Relaxed structures: Al0.5Ga0.5As0.5625P0.4375/In0.5625Ga0.4375As0.25P0.75 on GaAs(110)

Each layer is strained to the substrate's lattice, and an alloy is one quasirandom cell.

Bulk Al0.5Ga0.5As0.5625P0.4375, strained in its (110) plane (8 Al, 9 As, 8 Ga and 7 P atoms), relaxed in r2SCAN+rVV10:
32
Lattice="7.9917 0 0 0 11.302 0 0 0 7.8082" pbc="T T T"
Al 4.046 0 1.018
P 2.02 4.263 0.984
P 5.975 4.259 0.983
Al 4.002 5.643 0.978
Ga 7.988 5.566 0.984
As 2.019 9.887 0.98
P 5.968 9.878 0.983
Al 7.936 11.239 0.979
P 4.01 1.45 2.909
As 7.978 1.444 2.909
Al 2.045 2.825 2.878
Ga 5.949 2.868 2.927
P 4.012 7.046 2.914
As 7.979 7.051 2.915
Ga 2.046 8.411 2.928
Ga 5.948 8.452 2.883
Al 3.999 0.055 4.834
As 2.018 4.259 4.873
P 5.97 4.258 4.873
Ga 7.937 5.608 4.873
Ga 4.046 5.689 4.877
As 2.025 9.887 4.878
As 5.97 9.886 4.874
Ga 7.989 11.293 4.877
As 4.01 1.446 6.847
Al 5.986 2.899 6.834
P 4.012 7.044 6.846
As 7.978 7.05 6.846
Al 2.053 8.415 6.834
As 7.976 1.443 6.852
Al 2.004 2.857 6.882
Ga 5.942 8.459 6.878

Bulk In0.5625Ga0.4375As0.25P0.75, strained in its (110) plane (4 As, 7 Ga, 9 In and 12 P atoms), relaxed in r2SCAN+rVV10:
32
Lattice="7.9917 0 0 0 11.302 0 0 0 8.199" pbc="T T T"
P 5.986 4.05 1.023
P 2.029 9.859 1.034
In 4.04 0.07 1.076
P 2.008 4.159 1.138
In 4.042 5.633 1.058
In 7.949 5.58 1.11
P 5.972 9.741 1.149
In 7.958 11.289 1.064
P 3.998 1.609 3.083
Ga 2.035 2.906 3.121
Ga 5.955 2.898 3.104
In 1.994 8.414 3.097
Ga 6 8.443 3.133
As 7.985 1.532 3.165
P 4.112 7.037 3.185
P 7.877 7.02 3.179
P 2.015 4.343 5.002
Ga 7.952 5.569 5.043
P 6.063 9.89 5.006
Ga 7.905 0.037 5.078
In 4.073 0.12 5.092
P 5.972 4.23 5.108
Ga 4.033 5.627 5.084
As 1.922 10.015 5.117
As 7.876 1.41 7.078
In 2.011 2.907 7.122
Ga 5.967 2.897 7.13
P 4.012 6.919 7.062
As 7.987 6.889 7.08
In 5.973 8.487 7.127
P 4.102 1.503 7.182
In 2.032 8.447 7.156

A superlattice of the two layers (16 Al, 26 As, 30 Ga, 18 In and 38 P atoms), relaxed in r2SCAN:
128
Lattice="7.9917 0 0 0 11.302 0 0 0 32.0144" pbc="T T T"
Al 4.066 0.097 0.996
P 5.974 4.242 0.954
P 2.025 4.308 1.034
Ga 7.977 5.539 0.983
Al 4.016 5.634 0.964
As 2.031 10.002 1.024
P 5.962 9.958 1.004
Al 7.925 11.292 0.974
P 4.013 1.494 2.915
As 7.982 1.493 2.898
Al 2.051 2.857 2.894
Ga 5.949 2.898 2.92
P 4.019 7.086 2.874
As 7.976 7.1 2.864
Ga 2.055 8.458 2.916
Ga 5.944 8.499 2.873
Al 3.999 0.086 4.825
Ga 7.94 5.662 4.842
Ga 0.001 0.026 4.858
As 2.018 4.308 4.873
P 5.974 4.309 4.853
Ga 4.047 5.737 4.853
As 2.026 9.918 4.878
As 5.972 9.925 4.869
As 4.012 1.49 6.828
As 7.978 1.485 6.83
Al 5.988 2.943 6.816
P 4.014 7.087 6.829
As 7.98 7.092 6.828
Al 2.054 8.454 6.834
Al 2.005 2.901 6.879
Ga 5.944 8.502 6.874
Al 4.048 0.044 8.805
P 2.022 4.303 8.793
P 5.975 4.299 8.78
Ga 7.987 5.605 8.775
Al 4.004 5.682 8.765
As 2.02 9.93 8.783
P 5.97 9.922 8.79
Al 7.938 11.283 8.766
P 4.012 1.496 10.69
As 7.98 1.491 10.69
Al 2.047 2.868 10.692
Ga 5.95 2.912 10.732
P 4.013 7.085 10.697
As 7.979 7.087 10.708
Ga 2.047 8.446 10.729
Ga 5.949 8.492 10.695
Ga 0 0.022 12.642
Al 3.998 0.087 12.596
As 2.02 4.298 12.699
P 5.969 4.301 12.691
Ga 7.94 5.641 12.667
Ga 4.044 5.727 12.657
As 2.027 9.933 12.67
As 5.969 9.931 12.692
As 4.005 1.49 14.574
As 7.98 1.491 14.583
Al 5.985 2.897 14.63
P 4.004 7.116 14.585
As 7.987 7.128 14.601
Al 2.053 8.474 14.631
Al 2.003 2.869 14.697
Ga 5.942 8.482 14.69
P 2.015 9.751 16.593
P 2.003 4.109 16.704
P 5.984 4.068 16.682
In 4.019 5.637 16.675
In 7.966 5.597 16.709
P 5.977 9.674 16.739
In 7.968 11.233 16.678
In 4.019 11.279 16.704
P 3.993 1.561 18.689
Ga 2.03 2.872 18.719
Ga 5.951 2.864 18.735
In 1.984 8.368 18.708
Ga 6.002 8.393 18.745
As 7.981 1.486 18.781
P 4.103 6.996 18.827
P 7.878 6.966 18.825
P 2.014 4.292 20.618
P 6.059 9.851 20.617
Ga 7.898 0.003 20.705
In 4.069 0.087 20.715
P 5.966 4.18 20.747
Ga 7.95 5.516 20.681
Ga 4.029 5.582 20.722
As 1.916 9.98 20.722
As 7.873 1.365 22.714
In 2.01 2.859 22.742
As 7.987 6.846 22.712
P 4.01 6.879 22.697
In 5.974 8.447 22.741
P 4.1 1.455 22.817
Ga 5.963 2.852 22.768
In 2.03 8.411 22.767
In 4.038 0.026 24.914
P 5.984 4.009 24.856
In 7.95 5.54 24.945
In 4.04 5.596 24.896
P 2.027 9.815 24.851
In 7.959 11.247 24.903
P 2.009 4.115 24.957
P 5.972 9.699 24.965
P 3.996 1.555 26.936
Ga 2.039 2.864 26.941
Ga 5.951 2.85 26.931
In 1.996 8.382 26.921
Ga 6.001 8.406 26.95
As 7.987 1.488 27.011
P 4.112 7 27.028
P 7.88 6.983 27.014
P 2.017 4.304 28.817
P 6.065 9.852 28.822
Ga 7.903 0.009 28.941
P 5.972 4.185 28.927
Ga 7.951 5.533 28.88
Ga 4.037 5.592 28.935
In 4.073 0.085 28.969
As 1.92 9.969 28.953
In 2.015 2.88 30.938
As 7.978 6.824 30.946
P 4.022 6.855 30.95
In 5.973 8.461 30.944
As 7.874 1.37 30.969
Ga 5.967 2.899 30.975
In 2.032 8.39 30.992
P 4.109 1.465 31.083
